Relaxed crystal structures

Nb11O14(AsO4)9 (P-4), relaxed in r2SCAN:
{"group": "P-4", "cell": {"a": 14.771, "c": 4.08}, "sites": [["Nb", "1a", 0, 0, 0], ["As", "1c", 0.5, 0.5, 0], ["As", "4h", 0.4031, 0.7992, 0.0002], ["As", "4h", 0.2997, 0.1004, -0.0005], ["Nb", "4h", 0.2057, 0.8975, 0.3029], ["Nb", "4h", 0.3984, 0.301, 0.291], ["Nb", "2g", 0, 0.5, 0.2895], ["O", "4h", 0.2061, 0.8982, 0.7365], ["O", "4h", 0.3985, 0.301, 0.7242], ["O", "2g", 0, 0.5, 0.7226], ["O", "4h", 0.078, 0.9328, 0.2514], ["O", "4h", 0.4735, 0.7373, 0.231], ["O", "4h", 0.3333, 0.8596, 0.2392], ["O", "4h", 0.4631, 0.8711, 0.7684], ["O", "4h", 0.3408, 0.7294, 0.768], ["O", "4h", 0.3716, 0.039, 0.7699], ["O", "4h", 0.2299, 0.1634, 0.7664], ["O", "4h", 0.3602, 0.1724, 0.2316], ["O", "4h", 0.2394, 0.0282, 0.2317], ["O", "4h", 0.5618, 0.5708, 0.2316]]}

Nb4Tc2O17 (P321), relaxed in r2SCAN:
{"group": "P321", "cell": {"a": 5.533, "c": 13.492}, "sites": [["Nb", "2d", "1/3", "2/3", 0.0741], ["Nb", "2c", 0, 0, 0.2264], ["Tc", "2d", "2/3", "1/3", 0.3877], ["O", "3e", 0.4461, 0, 0], ["O", "6g", 0.2214, 0.3384, 0.1696], ["O", "6g", 0.7965, 0.6695, 0.3456], ["O", "2d", "2/3", "1/3", 0.5127]]}

Nb5Tc3O23 (R3), relaxed in r2SCAN:
{"group": "R3", "cell": {"a": 5.452, "c": 54.223}, "sites": [["Nb", "3a", 0, 0, 0.9432], ["Nb", "3a", 0, 0, 0.3145], ["Nb", "3a", 0, 0, 0.6848], ["Nb", "3a", 0, 0, 0.0562], ["Nb", "3a", 0, 0, 0.8048], ["Tc", "3a", 0, 0, 0.5694], ["Tc", "3a", 0, 0, 0.4324], ["Tc", "3a", 0, 0, 0.1787], ["O", "3a", 0, 0, 0.5383], ["O", "3a", 0, 0, 0.2097], ["O", "9b", 0.3292, 0.2213, 0.9132], ["O", "9b", 0.6609, 0.7584, 0.9572], ["O", "9b", 0.5727, 0.0001, -0.0004], ["O", "9b", 0.7603, 0.6611, 0.0419], ["O", "9b", 0.2216, 0.3467, 0.0844], ["O", "9b", 0.4489, 0.9883, 0.1239], ["O", "9b", 0.8747, 0.6608, 0.168]]}

Nb11Tc7O52 (P3), relaxed in r2SCAN:
{"group": "P3", "cell": {"a": 5.429, "c": 40.688}, "sites": [["Nb", "1a", 0, 0, 0.9241], ["Nb", "1b", "1/3", "2/3", 0.9748], ["Nb", "1c", "2/3", "1/3", 0.024], ["Nb", "1a", 0, 0, 0.0748], ["Nb", "1c", "2/3", "1/3", 0.1842], ["Nb", "1c", "2/3", "1/3", 0.3689], ["Nb", "1b", "1/3", "2/3", 0.4784], ["Nb", "1c", "2/3", "1/3", 0.5292], ["Nb", "1a", 0, 0, 0.5785], ["Nb", "1b", "1/3", "2/3", 0.6293], ["Nb", "1a", 0, 0, 0.7387], ["Tc", "1c", "2/3", "1/3", 0.8702], ["Tc", "1b", "1/3", "2/3", 0.132], ["Tc", "1a", 0, 0, 0.2383], ["Tc", "1b", "1/3", "2/3", 0.3147], ["Tc", "1a", 0, 0, 0.4211], ["Tc", "1c", "2/3", "1/3", 0.6865], ["Tc", "1b", "1/3", "2/3", 0.7928], ["O", "1c", "2/3", "1/3", 0.8287], ["O", "1a", 0, 0, 0.2797], ["O", "1b", "1/3", "2/3", 0.2732], ["O", "1b", "1/3", "2/3", 0.8342], ["O", "3d", 0.3288, 0.2259, 0.8842], ["O", "3d", 0.6608, 0.7538, 0.9429], ["O", "3d", 0.5772, 0, 0.9993], ["O", "3d", 0.7551, 0.6609, 0.0558], ["O", "3d", 0.2266, 0.3464, 0.1125], ["O", "3d", 0.443, 0.988, 0.1653], ["O", "3d", 0.8806, 0.6607, 0.224], ["O", "3d", 0.9941, 0.5479, 0.3289], ["O", "3d", 0.3213, 0.1089, 0.3877], ["O", "3d", 0.6798, 0.8938, 0.4405], ["O", "3d", 0.9941, 0.4216, 0.4973], ["O", "3d", 0.9106, 0.6667, 0.5538], ["O", "3d", 0.0886, 0.3276, 0.6103], ["O", "3d", 0.5599, 0.0131, 0.667], ["O", "3d", 0.7763, 0.6547, 0.7198], ["O", "3d", 0.2149, 0.3274, 0.7785]]}

Nb11Tc7O52 (P1), relaxed in r2SCAN:
{"group": "P1", "cell": {"a": 16.469, "b": 5.555, "c": 15.441, "alpha": 90.33, "beta": 121.11, "gamma": 90.04}, "sites": [["Nb", "1a", 0.9663, 0.5, 0.756], ["Nb", "1a", 0.1305, -0.0026, 0.9136], ["Nb", "1a", 0.308, 0.4923, 0.0502], ["Nb", "1a", 0.4938, 0.0029, 0.1852], ["Nb", "1a", 0.6935, -0.0051, 0.8362], ["Nb", "1a", 0.8768, 0.5062, 0.9538], ["Nb", "1a", 0.0489, 0.0082, 0.1009], ["Nb", "1a", 0.2266, 0.4974, 0.2406], ["Nb", "1a", 0.4207, 0.5036, 0.8837], ["Nb", "1a", 0.5966, -0.0095, 1.0142], ["Nb", "1a", 0.7743, 0.484, 0.139], ["Tc", "1a", 0.7733, -0.0178, 0.6446], ["Tc", "1a", 0.6831, 0.4953, 0.3253], ["Tc", "1a", 0.5084, 0.5011, 0.694], ["Tc", "1a", 0.4204, 0.0168, 0.3747], ["Tc", "1a", 0.24, -0.0124, 0.7401], ["Tc", "1a", 0.9523, 0.0083, 0.2823], ["Tc", "1a", 0.2027, 0.3689, 0.4502], ["O", "1a", 0.8542, 0.2137, 0.6962], ["O", "1a", 0.8318, 0.713, 0.6664], ["O", "1a", 0.0577, 0.2752, 0.8428], ["O", "1a", 0.0316, 0.7938, 0.8175], ["O", "1a", 0.243, 0.2139, 0.9808], ["O", "1a", 0.218, 0.7203, 0.968], ["O", "1a", 0.4289, 0.281, 0.142], ["O", "1a", 0.4023, 0.7777, 0.1339], ["O", "1a", 0.6276, 0.2182, 0.2889], ["O", "1a", 0.5989, 0.719, 0.2836], ["O", "1a", 0.5923, 0.2763, 0.7344], ["O", "1a", 0.5642, 0.7784, 0.7262], ["O", "1a", 0.7874, 0.218, 0.889], ["O", "1a", 0.7589, 0.7132, 0.8803], ["O", "1a", 0.9744, 0.2826, 0.0485], ["O", "1a", 0.9487, 0.7866, 1.0357], ["O", "1a", 0.1585, 0.2179, 0.207], ["O", "1a", 0.1369, 0.7249, 0.1802], ["O", "1a", 0.3612, 0.2857, 0.3485], ["O", "1a", 0.3407, 0.7859, 0.3178], ["O", "1a", 0.3215, 0.2222, 0.791], ["O", "1a", 0.2997, 0.7163, 0.7665], ["O", "1a", 0.5148, 0.2805, 0.9479], ["O", "1a", 0.4913, 0.7848, 0.9128], ["O", "1a", 0.7003, 0.2046, 0.1071], ["O", "1a", 0.6768, 0.7091, 0.072], ["O", "1a", 0.8893, 0.2754, 0.2605], ["O", "1a", 0.8676, 0.7852, 0.2218], ["O", "1a", 0.7036, -0.0244, 0.6988], ["O", "1a", 0.9075, 0.5183, 0.8596], ["O", "1a", 0.0977, 0.0002, 1.0139], ["O", "1a", 0.276, 0.4788, 0.1533], ["O", "1a", 0.4956, 0.0232, 0.3269], ["O", "1a", 0.4413, 0.4674, 0.7491], ["O", "1a", 0.6406, 1.0255, 0.9151], ["O", "1a", 0.8227, 0.4652, 0.0607], ["O", "1a", 0.0208, 0.9997, 0.2273], ["O", "1a", 0.2394, 0.5402, 0.3786], ["O", "1a", 0.1697, -0.0078, 0.7917], ["O", "1a", 0.3724, 0.5229, 0.9648], ["O", "1a", 0.5467, -0.0305, 0.1026], ["O", "1a", 0.754, 0.5356, 0.2746], ["O", "1a", 0.7022, 0.0207, 0.5197], ["O", "1a", 0.4374, 0.4823, 0.568], ["O", "1a", 0.1725, 0.0203, 0.615], ["O", "1a", -0.0269, 0.4788, 0.6493], ["O", "1a", 0.7498, 0.508, 0.4517], ["O", "1a", 0.4859, 0.9777, 0.5003], ["O", "1a", 0.0134, 0.9316, 0.4039], ["O", "1a", 0.0819, 0.3521, 0.3829], ["O", "1a", 0.2493, 0.0899, 0.4683], ["O", "1a", 0.2406, 0.5043, 0.5628]]}

Nb11Tc7O52 (P3), relaxed in r2SCAN:
{"group": "P3", "cell": {"a": 5.529, "c": 45.954}, "sites": [["Nb", "1a", 0, 0, 0.9335], ["Nb", "1c", "2/3", "1/3", 0.978], ["Nb", "1b", "1/3", "2/3", 0.0215], ["Nb", "1a", 0, 0, 0.0663], ["Nb", "1a", 0, 0, 0.2271], ["Nb", "1c", "2/3", "1/3", 0.2718], ["Nb", "1b", "1/3", "2/3", 0.3153], ["Nb", "1a", 0, 0, 0.3601], ["Nb", "1a", 0, 0, 0.5212], ["Nb", "1c", "2/3", "1/3", 0.5657], ["Nb", "1b", "1/3", "2/3", 0.6027], ["Tc", "1b", "1/3", "2/3", 0.8869], ["Tc", "1c", "2/3", "1/3", 0.1138], ["Tc", "1b", "1/3", "2/3", 0.1799], ["Tc", "1c", "2/3", "1/3", 0.4076], ["Tc", "1b", "1/3", "2/3", 0.4742], ["Tc", "1a", 0, 0, 0.7061], ["Tc", "1a", 0, 0, 0.787], ["O", "1b", "1/3", "2/3", 0.8506], ["O", "1c", "2/3", "1/3", 0.1506], ["O", "1b", "1/3", "2/3", 0.1433], ["O", "1c", "2/3", "1/3", 0.4444], ["O", "1b", "1/3", "2/3", 0.4376], ["O", "1b", "1/3", "2/3", 0.6397], ["O", "1a", 0, 0, 0.7467], ["O", "3d", 0.6695, 0.7818, 0.899], ["O", "3d", 0.338, 0.2259, 0.9503], ["O", "3d", 0.4442, 0.0003, -0.0001], ["O", "3d", 0.2234, 0.3386, 0.0497], ["O", "3d", 0.7947, 0.6695, 0.1015], ["O", "3d", 0.6697, 0.7963, 0.1923], ["O", "3d", 0.3383, 0.2218, 0.244], ["O", "3d", 0.4453, 0.0002, 0.2937], ["O", "3d", 0.223, 0.3386, 0.3436], ["O", "3d", 0.7945, 0.6695, 0.3953], ["O", "3d", 0.6687, 0.7877, 0.4866], ["O", "3d", 0.336, 0.2361, 0.538], ["O", "3d", 0.4089, 0.02, 0.588], ["O", "3d", 0.2968, 0.022, 0.694], ["O", "3d", 0.722, 0.0161, 0.7992]]}
